Relaxed surfaces of Cu7Si2 (P-3m1)

Miller indices refer to the conventional cell with roughly a = 4.1 Å, c = 7.6 Å. A slab's termination, or an adsorbate's site, needn't be the most stable one. Unless it was free, the lattice is the bulk crystal's, which may come from another functional.

A (10-10) slab (21 Cu and 6 Si atoms), relaxed in RPBE with the first 9 atoms held:
27
Lattice="4.1277 0 0 0 7.63 0 0 0 23.6724" pbc="T T F"
Cu 2.064 0 10.645
Cu 2.064 2.514 10.645
Cu 2.064 5.116 10.645
Cu 0 0.924 11.836
Cu 0 3.525 11.836
Si 0 5.963 11.836
Si 2.064 1.667 13.028
Cu 2.064 4.105 13.028
Cu 2.064 6.706 13.028
Cu 0 5.286 7.318
Cu 0 0.164 7.418
Cu 0 2.707 7.353
Si 2.064 6.49 7.871
Cu 2.064 4.037 7.989
Cu 2.064 1.367 8.205
Si 0 1.548 9.522
Cu 0 3.987 9.485
Cu 0 6.56 9.581
Cu 0 2.626 14.081
Cu 0 5.244 14.087
Cu 0 0.166 14.156
Cu 2.064 2.684 15.645
Si 2.064 5.26 15.676
Cu 2.064 0.16 15.82
Si 0 1.436 16.304
Cu 0 3.956 16.285
Cu 0 6.498 16.322

A (10-10) slab with H added as an adsorbate (42 Cu, 1 H and 12 Si atoms), relaxed in RPBE with the first 36 atoms held:
55
Lattice="-8.2553 0 0 -4.1277 -7.63 0 0 0 23.6724" pbc="T T F"
Cu -8.255 -4.923 6.103
Cu -4.128 -4.923 6.103
Cu -8.255 -2.344 6.068
Cu -4.128 -2.344 6.068
Cu -8.255 -7.466 6.168
Cu -4.128 -7.466 6.168
Si -6.191 -1.14 6.621
Si -2.064 -1.14 6.621
Cu -6.191 -3.593 6.739
Cu -2.064 -3.593 6.739
Cu -10.319 -6.263 6.955
Cu -6.191 -6.263 6.955
Cu -8.255 -3.643 8.235
Cu -4.128 -3.643 8.235
Si -8.255 -6.082 8.272
Si -4.128 -6.082 8.272
Cu -8.255 -1.07 8.331
Cu -4.128 -1.07 8.331
Cu -10.319 -5.116 9.395
Cu -6.191 -5.116 9.395
Cu -6.191 -2.514 9.395
Cu -2.064 -2.514 9.395
Cu -6.191 0 9.395
Cu -2.064 0 9.395
Cu -8.255 -6.706 10.586
Cu -4.128 -6.706 10.586
Cu -8.255 -4.105 10.586
Cu -4.128 -4.105 10.586
Si -8.255 -1.667 10.586
Si -4.128 -1.667 10.586
Si -10.319 -5.963 11.778
Si -6.191 -5.963 11.778
Cu -6.191 -3.525 11.778
Cu -2.064 -3.525 11.778
Cu -6.191 -0.924 11.778
Cu -2.064 -0.924 11.778
Cu -8.255 -5.003 12.829
Cu -8.255 -2.402 12.82
Cu -4.128 -2.364 12.822
Cu -8.255 -7.465 12.888
Cu -4.128 -7.455 12.924
Cu -4.128 -4.981 12.868
Cu -10.327 -4.939 14.401
Cu -6.184 -4.939 14.401
Si -6.19 -2.362 14.445
Si -2.066 -2.362 14.445
Cu -10.327 -7.462 14.517
Cu -6.184 -7.462 14.517
Si -8.255 -6.194 15.018
Cu -8.255 -3.682 15.037
Cu -4.128 -3.617 15.005
Cu -8.255 -1.161 15.033
Cu -4.128 -1.098 15.069
Si -4.128 -6.185 15.162
H -4.128 -6.175 16.673

A (10-10) slab with H added as an adsorbate (42 Cu, 1 H and 12 Si atoms), relaxed in RPBE with the first 36 atoms held:
55
Lattice="-8.2553 0 0 -4.1277 -7.63 0 0 0 23.6724" pbc="T T F"
Si -8.255 -6.194 6.119
Si -4.128 -6.194 6.119
Cu -8.255 -3.674 6.138
Cu -4.128 -3.674 6.138
Cu -8.255 -1.132 6.1
Cu -4.128 -1.132 6.1
Cu -10.319 -7.47 6.603
Cu -6.191 -7.47 6.603
Si -6.191 -2.37 6.746
Si -2.064 -2.37 6.746
Cu -10.319 -4.946 6.777
Cu -6.191 -4.946 6.777
Cu -8.255 -7.464 8.266
Cu -4.128 -7.464 8.266
Cu -8.255 -5.004 8.341
Cu -4.128 -5.004 8.341
Cu -8.255 -2.386 8.336
Cu -4.128 -2.386 8.336
Si -10.319 -5.963 9.395
Si -6.191 -5.963 9.395
Cu -6.191 -3.525 9.395
Cu -2.064 -3.525 9.395
Cu -6.191 -0.924 9.395
Cu -2.064 -0.924 9.395
Cu -8.255 -6.706 10.586
Cu -4.128 -6.706 10.586
Cu -8.255 -4.105 10.586
Cu -4.128 -4.105 10.586
Si -8.255 -1.667 10.586
Si -4.128 -1.667 10.586
Cu -10.319 -5.116 11.778
Cu -6.191 -5.116 11.778
Cu -6.191 -2.514 11.778
Cu -2.064 -2.514 11.778
Cu -6.191 0 11.778
Cu -2.064 0 11.778
Cu -4.141 -1.08 12.83
Si -8.277 -6.081 12.914
Si -4.151 -6.121 12.904
Cu -8.312 -3.663 12.923
Cu -8.251 -1.126 12.865
Cu -4.019 -3.682 12.958
Cu -10.358 -6.306 14.221
Cu -6.223 -6.298 14.21
Cu -6.185 -3.634 14.29
Si -6.218 -1.178 14.536
Si -2.101 -1.185 14.461
Cu -2.08 -3.646 14.653
Cu -8.284 -7.504 14.997
Cu -4.175 -7.516 15.014
Cu -8.238 -4.981 15.107
Cu -4.186 -4.97 15.082
Cu -4.173 -2.372 15.094
Cu -8.234 -2.385 15.171
H -9.04 -3.734 15.904

A (10-10) slab with OH added as an adsorbate (42 Cu, 1 H, 1 O and 12 Si atoms), relaxed in RPBE with the first 36 atoms held:
56
Lattice="-8.2553 0 0 -4.1277 -7.63 0 0 0 23.6724" pbc="T T F"
Cu -8.255 -4.923 6.103
Cu -4.128 -4.923 6.103
Cu -8.255 -2.344 6.068
Cu -4.128 -2.344 6.068
Cu -8.255 -7.466 6.168
Cu -4.128 -7.466 6.168
Si -6.191 -1.14 6.621
Si -2.064 -1.14 6.621
Cu -6.191 -3.593 6.739
Cu -2.064 -3.593 6.739
Cu -10.319 -6.263 6.955
Cu -6.191 -6.263 6.955
Cu -8.255 -3.643 8.235
Cu -4.128 -3.643 8.235
Si -8.255 -6.082 8.272
Si -4.128 -6.082 8.272
Cu -8.255 -1.07 8.331
Cu -4.128 -1.07 8.331
Cu -10.319 -5.116 9.395
Cu -6.191 -5.116 9.395
Cu -6.191 -2.514 9.395
Cu -2.064 -2.514 9.395
Cu -6.191 0 9.395
Cu -2.064 0 9.395
Cu -8.255 -6.706 10.586
Cu -4.128 -6.706 10.586
Cu -8.255 -4.105 10.586
Cu -4.128 -4.105 10.586
Si -8.255 -1.667 10.586
Si -4.128 -1.667 10.586
Si -10.319 -5.963 11.778
Si -6.191 -5.963 11.778
Cu -6.191 -3.525 11.778
Cu -2.064 -3.525 11.778
Cu -6.191 -0.924 11.778
Cu -2.064 -0.924 11.778
Cu -8.251 -5.003 12.83
Cu -8.256 -2.407 12.815
Cu -4.128 -2.364 12.818
Cu -8.246 -7.466 12.887
Cu -4.142 -7.459 12.919
Cu -4.132 -4.98 12.865
Cu -6.174 -4.955 14.424
Cu -10.342 -4.94 14.397
Si -6.194 -2.37 14.437
Si -2.071 -2.361 14.447
Cu -10.345 -7.455 14.491
Cu -6.179 -7.465 14.539
Si -8.263 -6.197 15.011
Cu -8.26 -3.693 15.034
Cu -4.133 -3.607 14.995
Cu -8.255 -1.174 15.018
Cu -4.143 -1.09 15.069
Si -4.139 -6.189 15.214
O -4.159 -6.161 16.921
H -11.527 -6.211 17.312

A (10-10) slab with OH added as an adsorbate (42 Cu, 1 H, 1 O and 12 Si atoms), relaxed in RPBE with the first 36 atoms held:
56
Lattice="-8.2553 0 0 -4.1277 -7.63 0 0 0 23.6724" pbc="T T F"
Si -8.255 -6.194 6.119
Si -4.128 -6.194 6.119
Cu -8.255 -3.674 6.138
Cu -4.128 -3.674 6.138
Cu -8.255 -1.132 6.1
Cu -4.128 -1.132 6.1
Cu -10.319 -7.47 6.603
Cu -6.191 -7.47 6.603
Si -6.191 -2.37 6.746
Si -2.064 -2.37 6.746
Cu -10.319 -4.946 6.777
Cu -6.191 -4.946 6.777
Cu -8.255 -7.464 8.266
Cu -4.128 -7.464 8.266
Cu -8.255 -5.004 8.341
Cu -4.128 -5.004 8.341
Cu -8.255 -2.386 8.336
Cu -4.128 -2.386 8.336
Si -10.319 -5.963 9.395
Si -6.191 -5.963 9.395
Cu -6.191 -3.525 9.395
Cu -2.064 -3.525 9.395
Cu -6.191 -0.924 9.395
Cu -2.064 -0.924 9.395
Cu -8.255 -6.706 10.586
Cu -4.128 -6.706 10.586
Cu -8.255 -4.105 10.586
Cu -4.128 -4.105 10.586
Si -8.255 -1.667 10.586
Si -4.128 -1.667 10.586
Cu -10.319 -5.116 11.778
Cu -6.191 -5.116 11.778
Cu -6.191 -2.514 11.778
Cu -2.064 -2.514 11.778
Cu -6.191 0 11.778
Cu -2.064 0 11.778
Cu -8.249 -1.068 12.834
Cu -4.135 -1.07 12.835
Si -8.207 -6.135 12.932
Si -4.175 -6.135 12.931
Cu -8.311 -3.652 12.95
Cu -4.072 -3.653 12.952
Cu -10.318 -6.209 14.198
Cu -6.191 -6.36 14.315
Cu -6.19 -3.605 14.355
Si -6.192 -1.128 14.424
Cu -2.064 -3.451 14.507
Cu -8.279 -7.474 15.049
Cu -4.103 -7.474 15.049
Cu -8.26 -4.906 15.072
Cu -4.122 -4.909 15.073
Cu -8.235 -2.309 15.114
Cu -4.148 -2.31 15.117
Si -2.065 -1.052 15.735
O -2.162 -1.032 17.427
H -1.317 -1.032 17.902

A (10-10) slab (42 Cu and 12 Si atoms), relaxed in RPBE with the first 36 atoms held:
54
Lattice="-8.2553 0 0 -4.1277 -7.63 0 0 0 23.6724" pbc="T T F"
Cu -8.255 -4.923 6.103
Cu -4.128 -4.923 6.103
Cu -8.255 -2.344 6.068
Cu -4.128 -2.344 6.068
Cu -8.255 -7.466 6.168
Cu -4.128 -7.466 6.168
Si -6.191 -1.14 6.621
Si -2.064 -1.14 6.621
Cu -6.191 -3.593 6.739
Cu -2.064 -3.593 6.739
Cu -10.319 -6.263 6.955
Cu -6.191 -6.263 6.955
Cu -8.255 -3.643 8.235
Cu -4.128 -3.643 8.235
Si -8.255 -6.082 8.272
Si -4.128 -6.082 8.272
Cu -8.255 -1.07 8.331
Cu -4.128 -1.07 8.331
Cu -10.319 -5.116 9.395
Cu -6.191 -5.116 9.395
Cu -6.191 -2.514 9.395
Cu -2.064 -2.514 9.395
Cu -6.191 0 9.395
Cu -2.064 0 9.395
Cu -8.255 -6.706 10.586
Cu -4.128 -6.706 10.586
Cu -8.255 -4.105 10.586
Cu -4.128 -4.105 10.586
Si -8.255 -1.667 10.586
Si -4.128 -1.667 10.586
Si -10.319 -5.963 11.778
Si -6.191 -5.963 11.778
Cu -6.191 -3.525 11.778
Cu -2.064 -3.525 11.778
Cu -6.191 -0.924 11.778
Cu -2.064 -0.924 11.778
Cu -8.256 -5.005 12.834
Cu -4.128 -5.004 12.835
Cu -8.256 -2.391 12.844
Cu -4.127 -2.391 12.844
Cu -8.248 -7.47 12.905
Cu -4.134 -7.469 12.906
Cu -10.32 -4.933 14.393
Cu -6.191 -4.938 14.393
Cu -10.32 -7.464 14.546
Si -6.191 -2.364 14.464
Si -2.064 -2.36 14.476
Cu -6.191 -7.468 14.574
Si -8.256 -6.192 15.047
Si -4.126 -6.192 15.05
Cu -8.255 -3.671 15.051
Cu -4.128 -3.67 15.052
Cu -8.251 -1.126 15.079
Cu -4.132 -1.124 15.08

A (11-20) slab (28 Cu and 8 Si atoms), relaxed in RPBE with the first 18 atoms held:
36
Lattice="7.1493 0 0 0 7.63 0 0 0 20.3315" pbc="T T F"
Cu 3.575 0 9.134
Cu 5.958 0.924 9.134
Si 1.192 1.667 9.134
Cu 3.575 2.514 9.134
Cu 5.958 3.525 9.134
Cu 1.192 4.105 9.134
Cu 3.575 5.116 9.134
Si 5.958 5.963 9.134
Cu 1.192 6.706 9.134
Cu 0 0 11.198
Cu 2.383 0.924 11.198
Si 4.766 1.667 11.198
Cu 0 2.514 11.198
Cu 2.383 3.525 11.198
Cu 4.766 4.105 11.198
Cu 0 5.116 11.198
Si 2.383 5.963 11.198
Cu 4.766 6.706 11.198
Si 4.806 1.654 7.046
Cu 2.344 3.529 7.018
Cu 4.806 4.101 7.018
Si 2.344 5.976 7.046
Cu 0 0 7.069
Cu 2.445 0.878 7.074
Cu 7.114 2.512 7.148
Cu 0.035 5.118 7.148
Cu 4.705 6.752 7.074
Cu 3.54 2.512 13.183
Cu 3.61 5.118 13.183
Cu 3.575 0 13.262
Cu 6.019 0.878 13.258
Si 1.231 1.654 13.286
Cu 5.918 3.529 13.314
Cu 1.231 4.101 13.314
Si 5.918 5.976 13.286
Cu 1.13 6.752 13.258

A (11-20) slab (28 Cu and 8 Si atoms), relaxed in RPBE with the first 18 atoms held:
36
Lattice="7.1493 0 0 0 7.63 0 0 0 20.3315" pbc="T T F"
Cu 0 0 5.819
Cu 2.445 0.878 5.824
Si 4.806 1.654 5.796
Cu 2.344 3.529 5.768
Cu 4.806 4.101 5.768
Si 2.344 5.976 5.796
Cu 4.705 6.752 5.824
Cu 7.114 2.512 5.898
Cu 0.035 5.118 5.898
Cu 3.575 0 7.884
Cu 5.958 0.924 7.884
Si 1.192 1.667 7.884
Cu 3.575 2.514 7.884
Cu 5.958 3.525 7.884
Cu 1.192 4.105 7.884
Cu 3.575 5.116 7.884
Si 5.958 5.963 7.884
Cu 1.192 6.706 7.884
Cu 0 0 9.889
Cu 2.332 1.053 9.92
Cu 0.018 2.516 9.899
Cu 7.131 5.114 9.899
Cu 4.818 6.577 9.92
Cu 2.349 3.664 9.964
Cu 4.8 3.967 9.964
Si 4.813 1.55 10.168
Si 2.336 6.08 10.168
Cu 3.575 0 11.865
Si 1.095 1.831 12.049
Cu 3.421 2.542 11.953
Cu 3.728 5.088 11.953
Si 6.054 5.799 12.049
Cu 6.049 0.672 12.11
Cu 5.972 3.315 12.072
Cu 1.178 4.315 12.072
Cu 1.1 6.958 12.11

A (11-20) slab with H added as an adsorbate (28 Cu, 1 H and 8 Si atoms), relaxed in RPBE with the first 18 atoms held:
37
Lattice="7.1493 0 0 0 7.63 0 0 0 20.3315" pbc="T T F"
Cu 0 0 5.819
Cu 2.445 0.878 5.824
Si 4.806 1.654 5.796
Cu 2.344 3.529 5.768
Cu 4.806 4.101 5.768
Si 2.344 5.976 5.796
Cu 4.705 6.752 5.824
Cu 7.114 2.512 5.898
Cu 0.035 5.118 5.898
Cu 3.575 0 7.884
Cu 5.958 0.924 7.884
Si 1.192 1.667 7.884
Cu 3.575 2.514 7.884
Cu 5.958 3.525 7.884
Cu 1.192 4.105 7.884
Cu 3.575 5.116 7.884
Si 5.958 5.963 7.884
Cu 1.192 6.706 7.884
Cu 7.023 2.383 9.895
Cu 4.638 3.764 9.896
Cu 6.976 4.963 9.906
Cu 4.696 6.317 9.871
Cu 7.005 7.461 9.911
Cu 2.239 1.013 10.025
Si 4.723 1.367 9.989
Cu 2.142 3.629 10.126
Si 2.237 6.086 10.321
Cu 3.805 7.506 11.865
Cu 6.086 1.039 12.045
Si 1.051 2.31 12.048
Cu 3.55 2.417 11.952
Cu 3.778 4.99 11.991
Si 6.061 6.189 12.019
Cu 5.993 3.646 12.146
Cu 1.082 4.829 12.145
Cu 1.186 7.456 12.134
H 4.395 3.615 12.896

A (11-20) slab with H added as an adsorbate (28 Cu, 1 H and 8 Si atoms), relaxed in RPBE with the first 18 atoms held:
37
Lattice="7.1493 0 0 0 7.63 0 0 0 20.3315" pbc="T T F"
Cu 0 0 5.819
Cu 2.445 0.878 5.824
Si 4.806 1.654 5.796
Cu 2.344 3.529 5.768
Cu 4.806 4.101 5.768
Si 2.344 5.976 5.796
Cu 4.705 6.752 5.824
Cu 7.114 2.512 5.898
Cu 0.035 5.118 5.898
Cu 3.575 0 7.884
Cu 5.958 0.924 7.884
Si 1.192 1.667 7.884
Cu 3.575 2.514 7.884
Cu 5.958 3.525 7.884
Cu 1.192 4.105 7.884
Cu 3.575 5.116 7.884
Si 5.958 5.963 7.884
Cu 1.192 6.706 7.884
Cu 2.471 1.293 9.846
Cu 0.217 0.147 9.949
Cu 0.149 2.651 9.913
Cu 2.459 3.867 9.94
Cu 0.109 5.243 9.913
Si 2.438 6.264 9.925
Cu 4.933 6.649 9.995
Cu 4.949 4.038 10.112
Si 4.947 1.559 10.267
Cu 3.43 0.117 11.82
Cu 3.392 2.615 11.916
Si 1.141 1.497 12.03
Cu 3.541 5.212 11.974
Si 6.028 5.383 12.031
Cu 6.048 0.237 12.12
Cu 6.013 2.871 12.125
Cu 1.144 3.986 12.19
Cu 1.128 6.572 12.152
H 2.067 5.285 12.942

A (11-20) slab with H added as an adsorbate (28 Cu, 1 H and 8 Si atoms), relaxed in RPBE with the first 18 atoms held:
37
Lattice="7.1493 0 0 0 7.63 0 0 0 20.3315" pbc="T T F"
Cu 0 0 5.819
Cu 2.445 0.878 5.824
Si 4.806 1.654 5.796
Cu 2.344 3.529 5.768
Cu 4.806 4.101 5.768
Si 2.344 5.976 5.796
Cu 4.705 6.752 5.824
Cu 7.114 2.512 5.898
Cu 0.035 5.118 5.898
Cu 3.575 0 7.884
Cu 5.958 0.924 7.884
Si 1.192 1.667 7.884
Cu 3.575 2.514 7.884
Cu 5.958 3.525 7.884
Cu 1.192 4.105 7.884
Cu 3.575 5.116 7.884
Si 5.958 5.963 7.884
Cu 1.192 6.706 7.884
Cu 0 0 9.891
Cu 0.012 2.514 9.886
Cu 7.137 5.116 9.886
Cu 2.342 1.055 9.951
Cu 2.352 3.629 9.952
Cu 4.797 4.001 9.952
Cu 4.807 6.575 9.951
Si 4.797 1.586 10.183
Si 2.352 6.044 10.183
Cu 3.575 0 11.892
Si 1.069 1.816 12.034
Cu 3.414 2.551 12.049
Cu 3.735 5.079 12.049
Si 6.08 5.814 12.034
Cu 6.041 0.665 12.102
Cu 5.999 3.286 12.056
Cu 1.15 4.344 12.056
Cu 1.108 6.965 12.102
H 3.575 3.815 13.12

A (11-20) slab with H added as an adsorbate (28 Cu, 1 H and 8 Si atoms), relaxed in RPBE with the first 18 atoms held:
37
Lattice="7.1493 0 0 0 7.63 0 0 0 20.3315" pbc="T T F"
Cu 0 0 5.819
Cu 2.445 0.878 5.824
Si 4.806 1.654 5.796
Cu 2.344 3.529 5.768
Cu 4.806 4.101 5.768
Si 2.344 5.976 5.796
Cu 4.705 6.752 5.824
Cu 7.114 2.512 5.898
Cu 0.035 5.118 5.898
Cu 3.575 0 7.884
Cu 5.958 0.924 7.884
Si 1.192 1.667 7.884
Cu 3.575 2.514 7.884
Cu 5.958 3.525 7.884
Cu 1.192 4.105 7.884
Cu 3.575 5.116 7.884
Si 5.958 5.963 7.884
Cu 1.192 6.706 7.884
Cu 0 0 9.937
Cu 0.004 2.517 9.852
Cu 7.145 5.113 9.852
Cu 2.345 1.016 9.954
Cu 2.353 3.651 9.965
Cu 4.796 3.979 9.965
Cu 4.804 6.614 9.954
Si 4.808 1.548 10.182
Si 2.342 6.082 10.182
Cu 3.575 0 11.977
Si 1.014 1.871 12.003
Cu 3.385 2.54 11.975
Cu 3.765 5.09 11.975
Si 6.135 5.759 12.003
Cu 5.974 3.281 12.052
Cu 1.175 4.349 12.052
Cu 6.025 0.64 12.183
Cu 1.125 6.99 12.183
H 3.575 0 13.504

A (11-20) slab (28 Cu and 8 Si atoms), relaxed in RPBE with the first 18 atoms held:
36
Lattice="7.1493 0 0 0 7.63 0 0 0 20.3315" pbc="T T F"
Cu 0 0 5.819
Cu 2.445 0.878 5.824
Si 4.806 1.654 5.796
Cu 2.344 3.529 5.768
Cu 4.806 4.101 5.768
Si 2.344 5.976 5.796
Cu 4.705 6.752 5.824
Cu 7.114 2.512 5.898
Cu 0.035 5.118 5.898
Cu 3.575 0 7.884
Cu 5.958 0.924 7.884
Si 1.192 1.667 7.884
Cu 3.575 2.514 7.884
Cu 5.958 3.525 7.884
Cu 1.192 4.105 7.884
Cu 3.575 5.116 7.884
Si 5.958 5.963 7.884
Cu 1.192 6.706 7.884
Cu 4.706 6.369 9.841
Cu 7.064 2.4 9.877
Cu 4.664 3.779 9.928
Cu 7.018 4.997 9.889
Cu 7.007 7.485 9.919
Cu 2.252 1.027 9.988
Si 4.749 1.382 9.995
Cu 2.166 3.658 10.126
Si 2.243 6.123 10.279
Cu 3.576 2.44 11.9
Cu 3.804 5.025 11.925
Cu 3.797 7.538 11.856
Si 1.098 2.321 12.047
Cu 6.061 3.672 12.049
Si 6.042 6.171 12.025
Cu 6.085 1.071 12.054
Cu 1.154 4.852 12.146
Cu 1.185 7.47 12.123

A (11-20) slab with OH added as an adsorbate (28 Cu, 1 H, 1 O and 8 Si atoms), relaxed in RPBE with the first 18 atoms held:
38
Lattice="7.1493 0 0 0 7.63 0 0 0 20.3315" pbc="T T F"
Cu 0 0 5.819
Cu 2.445 0.878 5.824
Si 4.806 1.654 5.796
Cu 2.344 3.529 5.768
Cu 4.806 4.101 5.768
Si 2.344 5.976 5.796
Cu 4.705 6.752 5.824
Cu 7.114 2.512 5.898
Cu 0.035 5.118 5.898
Cu 3.575 0 7.884
Cu 5.958 0.924 7.884
Si 1.192 1.667 7.884
Cu 3.575 2.514 7.884
Cu 5.958 3.525 7.884
Cu 1.192 4.105 7.884
Cu 3.575 5.116 7.884
Si 5.958 5.963 7.884
Cu 1.192 6.706 7.884
Cu 2.444 1.159 9.822
Cu 0.065 2.531 9.905
Cu 7.117 5.122 9.915
Cu 4.735 6.512 9.865
Cu 0.05 0.035 9.984
Cu 2.361 3.769 9.993
Cu 4.826 3.774 9.991
Si 2.286 6.109 10.141
Si 4.96 1.324 10.455
Cu 3.333 2.524 11.909
Cu 3.254 7.59 11.87
Si 1.11 1.397 11.987
Cu 4.011 5.101 11.982
Cu 5.883 2.934 12.11
Cu 1.04 3.881 12.133
Cu 0.958 6.504 12.15
Cu 5.736 7.233 12.092
Si 6.256 5.116 13.091
O 6.264 5.009 14.776
H 5.781 5.708 15.245

A (11-20) slab with OH added as an adsorbate (28 Cu, 1 H, 1 O and 8 Si atoms), relaxed in RPBE with the first 18 atoms held:
38
Lattice="7.1493 0 0 0 7.63 0 0 0 20.3315" pbc="T T F"
Cu 0 0 5.819
Cu 2.445 0.878 5.824
Si 4.806 1.654 5.796
Cu 2.344 3.529 5.768
Cu 4.806 4.101 5.768
Si 2.344 5.976 5.796
Cu 4.705 6.752 5.824
Cu 7.114 2.512 5.898
Cu 0.035 5.118 5.898
Cu 3.575 0 7.884
Cu 5.958 0.924 7.884
Si 1.192 1.667 7.884
Cu 3.575 2.514 7.884
Cu 5.958 3.525 7.884
Cu 1.192 4.105 7.884
Cu 3.575 5.116 7.884
Si 5.958 5.963 7.884
Cu 1.192 6.706 7.884
Cu 4.712 6.395 9.813
Cu 7.085 2.445 9.856
Cu 4.657 3.806 9.929
Cu 7.006 5.035 9.859
Cu 6.998 7.529 9.892
Cu 2.314 1.149 10.021
Si 4.801 1.419 10.012
Si 2.264 6.199 10.215
Cu 2.143 3.706 10.304
Cu 3.84 7.591 11.825
Cu 3.776 2.497 11.938
Cu 3.794 5.103 11.885
Si 6.008 6.275 12.026
Cu 1.189 7.595 12.004
Cu 6.138 1.176 12.109
Cu 6.084 3.771 12.073
Cu 1.07 5.089 12.104
Si 1.062 2.487 12.244
O 2.098 2.59 13.655
H 2.038 1.805 14.228

A (11-20) slab with OH added as an adsorbate (28 Cu, 1 H, 1 O and 8 Si atoms), relaxed in RPBE with the first 18 atoms held:
38
Lattice="7.1493 0 0 0 7.63 0 0 0 20.3315" pbc="T T F"
Cu 0 0 5.819
Cu 2.445 0.878 5.824
Si 4.806 1.654 5.796
Cu 2.344 3.529 5.768
Cu 4.806 4.101 5.768
Si 2.344 5.976 5.796
Cu 4.705 6.752 5.824
Cu 7.114 2.512 5.898
Cu 0.035 5.118 5.898
Cu 3.575 0 7.884
Cu 5.958 0.924 7.884
Si 1.192 1.667 7.884
Cu 3.575 2.514 7.884
Cu 5.958 3.525 7.884
Cu 1.192 4.105 7.884
Cu 3.575 5.116 7.884
Si 5.958 5.963 7.884
Cu 1.192 6.706 7.884
Cu 2.16 0.371 9.861
Cu 2.202 2.908 9.885
Cu 4.52 6.447 9.853
Si 4.611 1.43 10.001
Cu 4.549 3.854 10.02
Cu 6.87 5.038 10.035
Si 2.204 5.449 9.963
Cu 6.767 7.565 9.99
Cu 6.857 2.457 10.212
Cu 3.615 0.102 11.916
Si 1.408 1.516 11.907
Cu 1.258 4.015 11.885
Cu 1.095 6.655 11.893
Cu 3.508 5.225 11.989
Si 5.738 6.255 12.001
Cu 3.496 2.626 12.185
Cu 5.842 3.99 12.311
Cu 6.274 0.89 12.376
O 5.238 2.382 13.388
H 5.186 2.445 14.355

A (01-13) slab (28 Cu and 8 Si atoms), relaxed in RPBE with the first 18 atoms held:
36
Lattice="4.1277 0 0 -2.0638 13.1614 0 0 0 20.5747" pbc="T T F"
Cu 0 5.927 9.142
Cu 2.064 1.507 9.189
Cu 0 8.791 9.228
Si 2.064 10.253 9.228
Cu 0 0 9.251
Si 0 2.908 9.274
Cu 2.064 4.37 9.275
Cu 0 11.655 9.313
Cu 2.064 7.234 9.36
Cu 2.064 8.84 11.215
Si 2.064 0.004 11.301
Cu 2.064 2.913 11.324
Cu 0 4.419 11.261
Si 2.064 5.821 11.346
Cu 0 7.283 11.347
Cu 2.064 11.704 11.3
Cu 0 1.406 11.386
Cu 0 10.147 11.432
Cu 2.045 2.915 7.09
Cu -0.017 1.408 7.178
Cu 2.05 5.967 7.159
Si -0.014 7.342 7.155
Cu -0.024 10.284 7.188
Cu 2.043 11.789 7.159
Si -0.018 13.137 7.18
Cu -0.018 4.321 7.271
Cu 2.047 8.702 7.258
Cu 2.08 7.372 13.316
Cu 0.018 11.753 13.304
Cu 2.081 1.505 13.397
Si 0.018 2.937 13.395
Cu 2.085 4.286 13.416
Cu 0.024 5.79 13.387
Si 0.014 8.732 13.419
Cu 2.078 10.107 13.416
Cu -2.045 13.159 13.484

A (01-13) slab (28 Cu and 8 Si atoms), relaxed in RPBE with the first 18 atoms held:
36
Lattice="4.1277 0 0 -2.0638 13.1614 0 0 0 20.5747" pbc="T T F"
Cu 2.045 2.915 5.84
Cu -0.017 1.408 5.928
Cu 2.05 5.967 5.909
Si -0.014 7.342 5.905
Cu -0.024 10.284 5.938
Cu 2.043 11.789 5.909
Si -0.018 13.137 5.93
Cu -0.018 4.321 6.021
Cu 2.047 8.702 6.008
Cu 2.064 1.507 7.939
Cu 0 5.927 7.892
Cu 0 0 8.001
Si 0 2.908 8.024
Cu 2.064 4.37 8.025
Cu 0 8.791 7.978
Si 2.064 10.253 7.978
Cu 2.064 7.234 8.11
Cu 0 11.655 8.063
Cu 1.635 2.893 10.03
Cu -0.348 4.402 9.964
Cu 1.745 8.834 9.971
Cu 3.733 1.455 10.051
Cu -0.279 7.31 10.089
Cu -0.322 10.196 10.102
Cu 1.763 11.734 10.105
Si 1.747 0.021 10.197
Si 1.8 5.856 10.233
Si -0.03 2.934 12.123
Cu -0.001 5.771 12.075
Cu 2.023 7.439 12.128
Si -0.055 8.819 12.128
Cu -0.048 11.691 12.1
Cu 4.115 0.06 12.166
Cu 2.043 1.577 12.189
Cu 2.056 4.248 12.164
Cu 2.006 10.124 12.185

A (01-13) slab with H added as an adsorbate (56 Cu, 1 H and 16 Si atoms), relaxed in RPBE with the first 36 atoms held:
73
Lattice="8.2553 0 0 -2.0638 13.1614 0 0 0 20.5747" pbc="T T F"
Cu 2.045 2.915 5.84
Cu 6.172 2.915 5.84
Cu -0.017 1.408 5.928
Cu 4.111 1.408 5.928
Cu 2.05 5.967 5.909
Cu 6.178 5.967 5.909
Si -0.014 7.342 5.905
Si 4.113 7.342 5.905
Cu -0.024 10.284 5.938
Cu 4.104 10.284 5.938
Cu 2.043 11.789 5.909
Cu 6.17 11.789 5.909
Si -0.018 13.137 5.93
Si 4.11 13.137 5.93
Cu -0.018 4.321 6.021
Cu 4.109 4.321 6.021
Cu 2.047 8.702 6.008
Cu 6.175 8.702 6.008
Cu 2.064 1.507 7.939
Cu 6.191 1.507 7.939
Cu 0 5.927 7.892
Cu 4.128 5.927 7.892
Cu 0 0 8.001
Cu 4.128 0 8.001
Si 0 2.908 8.024
Si 4.128 2.908 8.024
Cu 2.064 4.37 8.025
Cu 6.191 4.37 8.025
Cu 0 8.791 7.978
Cu 4.128 8.791 7.978
Si 2.064 10.253 7.978
Si 6.191 10.253 7.978
Cu 2.064 7.234 8.11
Cu 6.191 7.234 8.11
Cu 0 11.655 8.063
Cu 4.128 11.655 8.063
Cu -0.435 4.375 9.918
Cu 1.714 8.95 9.95
Cu 3.623 1.477 10.029
Cu 5.787 2.718 10.045
Cu 3.787 7.338 9.997
Cu 5.951 8.745 9.987
Si -0.301 13.093 10.023
Si 5.854 0.132 10.075
Cu 1.626 3.015 10.072
Cu 3.902 4.383 10.059
Cu -0.384 10.312 10.093
Cu 5.82 11.81 10.11
Cu 7.987 1.382 10.21
Si 1.835 5.748 10.231
Si 5.957 5.972 10.239
Cu -0.17 7.291 10.171
Cu 3.902 10.109 10.214
Cu 1.848 11.736 10.189
Cu 6.052 4.268 12.038
Cu 1.918 7.432 12.034
Cu 4.018 11.866 12.013
Si 4.129 2.744 12.148
Si -0.023 3.09 12.116
Cu 0.045 5.578 12.065
Cu 4.152 6.024 12.08
Si -0.012 9.006 12.104
Cu 6.03 10.159 12.12
Cu 4.151 0.245 12.183
Cu 1.915 1.511 12.154
Cu 2.232 4.218 12.24
Cu 6.343 7.475 12.213
Si 4.121 8.563 12.16
Cu 2.169 10.06 12.227
Cu 0.087 11.662 12.173
Cu 6.337 1.556 12.28
Cu -2.029 12.991 12.348
H -0.458 13.137 13.054
